Relaxed surfaces of SrBa2Ti2O7 (Fmm2)

Miller indices refer to the conventional cell with roughly a = 5.6 Å, b = 21.1 Å, c = 5.6 Å. A slab's termination, or an adsorbate's site, needn't be the most stable one. Unless it was free, the lattice is the bulk crystal's, which may come from another functional.

A (010) slab (2 Ba, 7 O, 1 Sr and 2 Ti atoms), relaxed in r2SCAN:
12
Lattice="3.9783 0 0 -0.0073 3.9783 0 0 0 23.6261" pbc="T T F"
O 3.935 0.043 7.926
Ba 1.985 1.99 7.964
Ti 0.017 3.954 9.848
O 1.938 0.04 9.883
O 3.935 2.041 9.883
O 3.917 0.061 11.813
Sr 2.007 1.967 11.813
O 1.938 0.04 13.743
O 3.935 2.041 13.743
Ti 0.017 3.954 13.778
O 3.935 0.043 15.7
Ba 1.985 1.99 15.662
